Relaxed structures: P63/mmc NbSe2(0001) on P4mm BaTiO3(100)

11 cells of NbSe2(0001) on 7 of BaTiO3(100), with [14-50] along [012]; the film is strained by +3.3% and −5.0% in the plane and +0.9% along its normal. The learned potential PET-MAD placed the film on the substrate, for up to three pairs of terminations. DFT then relaxed up to 6 Å on each side of the interface, with the rest of the substrate held and the rest of the film rigid, and the same atoms of each slab alone.

The interface (35 Ba, 22 Nb, 105 O, 44 Se and 35 Ti atoms), relaxed in r2SCAN+rVV10:
241
Lattice="3.9762 8.0758 0 -11.9285 4.0379 0 0 0 44.8" pbc="T T F"
O -3.88 1.929 7.062
O 0.096 1.929 7.062
O -9.893 3.887 7.084
O -5.917 3.887 7.084
O -1.941 3.887 7.084
O -7.856 5.967 7.062
O -3.88 5.967 7.062
O 0.096 5.967 7.062
O -9.893 7.925 7.084
O -5.917 7.925 7.084
O -1.941 7.925 7.084
O 2.035 7.925 7.084
O -7.856 10.005 7.062
O -3.88 10.005 7.062
Ti -6.04 2.096 7.194
Ti -2.064 2.096 7.194
Ti -10.016 6.134 7.194
Ti -6.04 6.134 7.194
Ti -2.064 6.134 7.194
Ti 1.912 6.134 7.194
Ti -6.04 10.172 7.194
Ba -0.019 0.009 8.995
Ba -7.971 4.047 8.995
Ba -3.995 4.047 8.995
Ba -0.019 4.047 8.995
Ba -7.971 8.085 8.995
Ba -3.995 8.085 8.995
Ba -0.019 8.085 8.995
O -1.965 1.966 9.075
O -9.918 6.004 9.075
O -5.942 6.004 9.075
O -1.965 6.004 9.075
O 2.011 6.004 9.075
O -5.942 10.042 9.075
O -1.965 10.042 9.075
O -3.928 1.962 11.062
O 0.048 1.962 11.062
Ti -6.033 2.101 11.08
Ti -2.057 2.101 11.08
O -9.921 3.935 11.065
O -5.945 3.935 11.065
O -1.969 3.935 11.065
O -7.904 6 11.062
O -3.928 6 11.062
O 0.048 6 11.062
Ti -10.009 6.139 11.08
Ti -6.033 6.139 11.08
Ti -2.057 6.139 11.08
Ti 1.919 6.139 11.08
O -9.921 7.973 11.065
O -5.945 7.973 11.065
O -1.969 7.973 11.065
O 2.007 7.973 11.065
O -7.904 10.038 11.062
O -3.928 10.038 11.062
Ti -6.033 10.177 11.08
Ba 0 0.013 13.048
O -1.988 1.974 13.048
Ba -7.952 4.051 13.048
Ba -3.976 4.051 13.048
Ba 0 4.051 13.048
O -9.94 6.012 13.048
O -5.964 6.012 13.048
O -1.988 6.012 13.048
O 1.988 6.012 13.048
Ba -7.952 8.088 13.048
Ba -3.976 8.088 13.048
Ba 0 8.088 13.048
O -5.964 10.05 13.048
O -1.988 10.05 13.048
O -3.976 1.974 15.036
O 0 1.974 15.036
Ti -5.964 2.087 15.036
Ti -1.988 2.087 15.036
O -9.94 3.953 15.036
O -5.964 3.953 15.036
O -1.988 3.953 15.036
O -7.952 6.012 15.036
O -3.976 6.012 15.036
O 0 6.012 15.036
Ti -9.94 6.125 15.036
Ti -5.964 6.125 15.036
Ti -1.988 6.125 15.036
Ti 1.988 6.125 15.036
O -9.94 7.991 15.036
O -5.964 7.991 15.036
O -1.988 7.991 15.036
O 1.988 7.991 15.036
O -7.952 10.05 15.036
O -3.976 10.05 15.036
Ti -5.964 10.163 15.036
Ba 0 0.013 17.024
O -1.988 1.974 17.024
Ba -7.952 4.051 17.024
Ba -3.976 4.051 17.024
Ba 0 4.051 17.024
O -9.94 6.012 17.024
O -5.964 6.012 17.024
O -1.988 6.012 17.024
O 1.988 6.012 17.024
Ba -7.952 8.088 17.024
Ba -3.976 8.088 17.024
Ba 0 8.088 17.024
O -5.964 10.05 17.024
O -1.988 10.05 17.024
O -3.976 1.974 19.012
O 0 1.974 19.012
Ti -5.964 2.087 19.012
Ti -1.988 2.087 19.012
O -9.94 3.953 19.012
O -5.964 3.953 19.012
O -1.988 3.953 19.012
O -7.952 6.012 19.012
O -3.976 6.012 19.012
O 0 6.012 19.012
Ti -9.94 6.125 19.012
Ti -5.964 6.125 19.012
Ti -1.988 6.125 19.012
Ti 1.988 6.125 19.012
O -9.94 7.991 19.012
O -5.964 7.991 19.012
O -1.988 7.991 19.012
O 1.988 7.991 19.012
O -7.952 10.05 19.012
O -3.976 10.05 19.012
Ti -5.964 10.163 19.012
Ba 0.003 0.007 21.003
O -1.986 1.97 20.953
Ba -7.952 4.047 21.002
Ba -3.975 4.044 20.997
Ba 0.003 4.044 21.003
O -9.941 6.012 20.955
O -5.968 6.013 20.952
O -1.987 6.008 20.951
O 1.989 6.009 20.955
Ba -7.951 8.084 21.002
Ba -3.975 8.084 20.999
Ba 0.003 8.081 21
O -1.991 10.048 20.951
O -5.967 10.051 20.954
O -3.981 1.978 22.991
O -0.003 1.978 23.009
O -9.941 3.976 23.02
O -5.971 3.971 23.012
O -1.985 3.968 23.013
O -7.957 6.02 23.008
O -3.981 6.019 22.989
O -0.003 6.014 23.002
O -9.94 8.01 23.021
O -5.968 8.014 23.018
O -1.991 8.007 23.011
O 1.991 8.005 23.018
O -7.955 10.054 23.012
O -3.981 10.058 23
Ti -5.959 2.073 23.06
Ti -1.974 2.069 23.063
Ti -9.93 6.114 23.071
Ti -5.959 6.117 23.061
Ti -1.978 6.107 23.061
Ti 2.001 6.105 23.068
Ti -5.957 10.155 23.068
O -2.002 1.967 24.905
Ba -3.974 4.049 24.924
O -9.941 6.015 24.915
O -5.955 6.016 24.903
O -1.997 6.009 24.903
O 1.982 6 24.913
Ba 0.004 8.079 24.943
O -1.985 10.045 24.903
O -5.96 10.064 24.912
Ba 0.008 0.028 24.985
Ba -7.947 4.063 24.981
Ba 0.007 4.054 24.991
Ba -7.946 8.097 24.988
Ba -3.972 8.097 24.953
Se -0.945 2.213 28.224
Se -7.104 2.561 28.193
Se -9.995 4.396 28.201
Se 2.681 6.982 28.183
Se -6.328 9.177 28.21
Se -3.839 4.054 28.315
Se -0.535 5.546 28.266
Se -6.705 5.885 28.273
Se -3.418 7.325 28.303
Se -9.591 7.714 28.264
Se -0.229 8.842 28.272
Nb -0.087 0.44 29.905
Nb -2.933 2.269 29.946
Nb 0.262 3.742 29.919
Nb -5.924 4.058 29.937
Nb -8.761 5.883 29.907
Nb 0.751 7.133 29.933
Nb -5.474 7.503 29.937
Nb -2.246 8.996 29.948
Nb -8.352 9.339 29.904
Nb -5.121 10.749 29.912
Nb -2.546 5.571 29.97
Se -9.577 7.717 31.522
Se -0.919 2.202 31.592
Se -7.128 2.576 31.646
Se -3.854 4.042 31.58
Se -10.001 4.405 31.585
Se -0.503 5.531 31.58
Se -6.717 5.889 31.555
Se 2.707 6.978 31.62
Se -3.435 7.338 31.586
Se -0.219 8.82 31.602
Se -6.346 9.195 31.597
Se 1.045 2.191 34.605
Se -5.1 2.558 34.605
Se -1.847 4.026 34.605
Se -7.992 4.393 34.605
Se 1.407 5.494 34.605
Se -4.738 5.861 34.605
Se -1.485 7.33 34.605
Se -7.63 7.697 34.605
Se 1.768 8.798 34.605
Se -4.377 9.165 34.605
Se -7.269 11.001 34.605
Nb -0.187 0.626 36.262
Nb -3.079 2.462 36.262
Nb 0.174 3.93 36.262
Nb -5.971 4.297 36.262
Nb -2.717 5.765 36.262
Nb -8.863 6.132 36.262
Nb 0.536 7.234 36.262
Nb -5.609 7.601 36.262
Nb -2.356 9.069 36.262
Nb -8.501 9.436 36.262
Nb -5.248 10.904 36.262
Se 1.043 2.192 37.941
Se -5.102 2.56 37.941
Se -1.849 4.028 37.941
Se -7.994 4.395 37.941
Se 1.405 5.496 37.941
Se -4.74 5.863 37.941
Se -1.487 7.332 37.941
Se -7.632 7.699 37.941
Se 1.766 8.8 37.941
Se -4.379 9.167 37.941
Se -7.271 11.003 37.941

The strained slab of P63/mmc NbSe2(0001) alone (22 Nb and 44 Se atoms), relaxed in r2SCAN+rVV10:
66
Lattice="3.9762 8.0758 0 -11.9285 4.0379 0 0 0 23.04" pbc="T T F"
Se -0.907 2.229 6.679
Se -7.053 2.596 6.678
Se -3.798 4.065 6.679
Se -9.944 4.433 6.678
Se -0.546 5.534 6.677
Se -6.69 5.901 6.677
Se 2.707 7.001 6.676
Se -3.438 7.369 6.676
Se -9.581 7.736 6.678
Se -0.185 8.837 6.676
Se -6.329 9.204 6.677
Nb -0.041 0.477 8.36
Nb -2.932 2.312 8.36
Nb 0.324 3.787 8.36
Nb -5.824 4.152 8.36
Nb -2.57 5.624 8.36
Nb -8.713 5.987 8.36
Nb 0.685 7.088 8.36
Nb -5.46 7.455 8.36
Nb -2.207 8.921 8.36
Nb -8.352 9.292 8.36
Nb -5.101 10.758 8.36
Se -0.902 2.219 10.023
Se -7.049 2.586 10.023
Se -3.794 4.054 10.023
Se -9.94 4.422 10.024
Se -0.542 5.524 10.024
Se -6.686 5.89 10.025
Se 2.71 6.991 10.026
Se -3.434 7.359 10.026
Se -9.577 7.726 10.024
Se -0.181 8.826 10.026
Se -6.325 9.194 10.025
Se 1.075 2.187 12.991
Se -5.07 2.554 12.991
Se -1.817 4.022 12.991
Se -7.962 4.389 12.991
Se 1.436 5.49 12.991
Se -4.709 5.857 12.991
Se -1.455 7.326 12.991
Se -7.601 7.693 12.991
Se 1.798 8.794 12.991
Se -4.347 9.161 12.991
Se -7.239 10.997 12.991
Nb -0.158 0.622 14.648
Nb -3.049 2.458 14.648
Nb 0.204 3.926 14.648
Nb -5.941 4.293 14.648
Nb -2.688 5.761 14.648
Nb -8.833 6.128 14.648
Nb 0.565 7.23 14.648
Nb -5.58 7.597 14.648
Nb -2.326 9.065 14.648
Nb -8.471 9.432 14.648
Nb -5.218 10.901 14.648
Se 1.073 2.189 16.327
Se -5.072 2.556 16.327
Se -1.819 4.024 16.327
Se -7.964 4.391 16.327
Se 1.434 5.492 16.327
Se -4.711 5.859 16.327
Se -1.458 7.328 16.327
Se -7.603 7.695 16.327
Se 1.796 8.796 16.327
Se -4.349 9.163 16.327
Se -7.241 10.999 16.327

The interface (35 Ba, 22 Nb, 105 O, 44 Se and 35 Ti atoms), relaxed in r2SCAN+rVV10:
241
Lattice="3.9762 8.0758 0 -11.9285 4.0379 0 0 0 44.8" pbc="T T F"
Ba 0.01 0.02 7.316
O -1.995 1.968 7.271
Ba -7.943 4.058 7.316
Ba -3.967 4.058 7.316
Ba 0.01 4.058 7.316
O -9.947 6.006 7.271
O -5.971 6.006 7.271
O -1.995 6.006 7.271
O 1.981 6.006 7.271
Ba -7.943 8.096 7.316
Ba -3.967 8.096 7.316
Ba 0.01 8.096 7.316
O -5.971 10.044 7.271
O -1.995 10.044 7.271
O -3.985 1.98 9.182
O -0.008 1.98 9.182
Ti -5.949 2.074 9.164
Ti -1.972 2.074 9.164
O -9.943 3.969 9.174
O -5.966 3.969 9.174
O -1.99 3.969 9.174
O -7.961 6.018 9.182
O -3.985 6.018 9.182
O -0.008 6.018 9.182
Ti -9.925 6.112 9.164
Ti -5.949 6.112 9.164
Ti -1.972 6.112 9.164
Ti 2.004 6.112 9.164
O -9.943 8.007 9.174
O -5.966 8.007 9.174
O -1.99 8.007 9.174
O 1.986 8.007 9.174
O -7.961 10.056 9.182
O -3.985 10.056 9.182
Ti -5.949 10.15 9.164
Ba 0.004 0.014 11.221
O -1.99 1.973 11.211
Ba -7.949 4.052 11.221
Ba -3.973 4.052 11.221
Ba 0.004 4.052 11.221
O -9.943 6.01 11.211
O -5.966 6.01 11.211
O -1.99 6.01 11.211
O 1.986 6.01 11.211
Ba -7.949 8.089 11.221
Ba -3.973 8.089 11.221
Ba 0.004 8.09 11.221
O -5.966 10.048 11.211
O -1.99 10.048 11.211
O -3.976 1.974 13.182
O 0 1.974 13.182
Ti -5.964 2.087 13.182
Ti -1.988 2.087 13.182
O -9.94 3.953 13.182
O -5.964 3.953 13.182
O -1.988 3.953 13.182
O -7.952 6.012 13.182
O -3.976 6.012 13.182
O 0 6.012 13.182
Ti -9.94 6.125 13.182
Ti -5.964 6.125 13.182
Ti -1.988 6.125 13.182
Ti 1.988 6.125 13.182
O -9.94 7.991 13.182
O -5.964 7.991 13.182
O -1.988 7.991 13.182
O 1.988 7.991 13.182
O -7.952 10.05 13.182
O -3.976 10.05 13.182
Ti -5.964 10.163 13.182
Ba 0 0.013 15.17
O -1.988 1.974 15.17
Ba -7.952 4.051 15.17
Ba -3.976 4.051 15.17
Ba 0 4.051 15.17
O -9.94 6.012 15.17
O -5.964 6.012 15.17
O -1.988 6.012 15.17
O 1.988 6.012 15.17
Ba -7.952 8.088 15.17
Ba -3.976 8.088 15.17
Ba 0 8.088 15.17
O -5.964 10.05 15.17
O -1.988 10.05 15.17
O -3.976 1.974 17.158
O 0 1.974 17.158
Ti -5.964 2.087 17.158
Ti -1.988 2.087 17.158
O -9.94 3.953 17.158
O -5.964 3.953 17.158
O -1.988 3.953 17.158
O -7.952 6.012 17.158
O -3.976 6.012 17.158
O 0 6.012 17.158
Ti -9.94 6.125 17.158
Ti -5.964 6.125 17.158
Ti -1.988 6.125 17.158
Ti 1.988 6.125 17.158
O -9.94 7.991 17.158
O -5.964 7.991 17.158
O -1.988 7.991 17.158
O 1.988 7.991 17.158
O -7.952 10.05 17.158
O -3.976 10.05 17.158
Ti -5.964 10.163 17.158
Ba 0 0.013 19.146
O -1.988 1.974 19.146
Ba -7.952 4.051 19.146
Ba -3.976 4.051 19.146
Ba 0 4.051 19.146
O -9.94 6.012 19.146
O -5.964 6.012 19.146
O -1.988 6.012 19.146
O 1.988 6.012 19.146
Ba -7.952 8.088 19.146
Ba -3.976 8.088 19.146
Ba 0 8.088 19.146
O -5.964 10.05 19.146
O -1.988 10.05 19.146
O -3.938 1.973 21.133
O 0.044 1.967 21.12
Ti -6.024 2.099 21.115
Ti -2.051 2.116 21.121
O -9.921 3.928 21.128
O -5.949 3.94 21.132
O -1.972 3.952 21.125
O -7.905 5.997 21.135
O -3.936 6.006 21.138
O 0.04 6.009 21.123
Ti -10.005 6.133 21.113
Ti -6.025 6.131 21.11
Ti -2.049 6.148 21.127
Ti 1.922 6.144 21.111
O -9.921 7.969 21.127
O -5.947 7.97 21.132
O -1.973 7.989 21.127
O 2.005 7.979 21.128
O -7.906 10.037 21.127
O -3.932 10.037 21.138
Ti -6.027 10.166 21.114
O -1.949 1.997 23.101
O -9.927 5.968 23.115
O -5.945 5.997 23.145
O -1.953 6.038 23.124
O 2.011 5.99 23.098
O -5.949 10.018 23.136
O -1.966 10.053 23.142
Ba -0.015 0.01 23.168
Ba -7.978 4.015 23.203
Ba -3.992 4.061 23.212
Ba -0.003 4.066 23.184
Ba -7.98 8.061 23.182
Ba -3.996 8.076 23.218
Ba -0.009 8.108 23.198
Ti -6.039 2.085 25.022
Ti -2.025 2.155 24.992
O -1.931 3.96 25.047
Ti -10.027 6.107 24.999
Ti -6.067 6.112 25.011
Ti -2.041 6.159 25.027
Ti 1.937 6.168 24.974
O 2.038 7.955 25.009
Ti -6.08 10.139 25.017
O 0.057 1.936 25.097
O -3.84 1.968 25.102
O -9.925 3.846 25.11
O -5.917 3.897 25.138
O -7.895 5.926 25.094
O -3.864 6.006 25.129
O 0.118 5.984 25.107
O -9.895 7.88 25.065
O -5.955 7.915 25.127
O -1.92 7.97 25.112
O -7.923 9.993 25.078
O -3.886 9.995 25.136
Se -1.653 2.938 27.984
Se -7.73 3.407 27.995
Se 1.698 4.492 28.027
Se -4.518 4.824 28.028
Se -10.59 5.205 27.999
Se -1.288 6.258 28.006
Se 2.049 7.745 28.025
Se -4.107 8.154 28.009
Se -0.948 9.592 27.962
Se -6.913 9.991 28.033
Se -7.322 6.713 28.071
Nb -0.348 4.471 29.623
Nb -0.004 7.914 29.621
Nb -0.677 1.26 29.674
Nb -3.694 3.048 29.67
Nb -9.671 3.467 29.723
Nb -6.522 4.905 29.732
Nb 2.969 6.03 29.693
Nb -3.341 6.431 29.69
Nb -9.387 6.716 29.693
Nb -6.086 8.25 29.742
Nb -2.936 9.774 29.71
Se -1.626 2.988 31.317
Se 1.664 4.478 31.32
Se -1.213 6.27 31.256
Se 2.02 7.765 31.319
Se -7.723 3.379 31.449
Se -4.481 4.806 31.368
Se -10.628 5.215 31.374
Se -7.363 6.698 31.38
Se -4.076 8.138 31.414
Se -0.885 9.559 31.361
Se -6.976 10.004 31.391
Se -2.855 1.524 34.396
Se 0.399 2.992 34.396
Se -5.747 3.36 34.396
Se -2.493 4.828 34.396
Se -8.638 5.195 34.396
Se 0.76 6.296 34.396
Se -5.385 6.663 34.396
Se -2.132 8.132 34.396
Se -8.277 8.499 34.396
Se -5.023 9.967 34.396
Se -7.915 11.802 34.396
Nb -0.834 1.428 36.053
Nb -3.726 3.263 36.053
Nb -9.871 3.631 36.053
Nb -0.472 4.732 36.053
Nb -6.617 5.099 36.053
Nb 2.781 6.2 36.053
Nb -3.364 6.567 36.053
Nb -9.509 6.934 36.053
Nb -0.111 8.036 36.053
Nb -6.256 8.403 36.053
Nb -3.003 9.871 36.053
Se -2.857 1.526 37.733
Se 0.396 2.994 37.733
Se -5.748 3.361 37.733
Se -2.495 4.83 37.733
Se -8.64 5.197 37.733
Se 0.758 6.298 37.733
Se -5.387 6.665 37.733
Se -2.134 8.133 37.733
Se -8.279 8.501 37.733
Se -5.026 9.969 37.733
Se -7.917 11.804 37.733
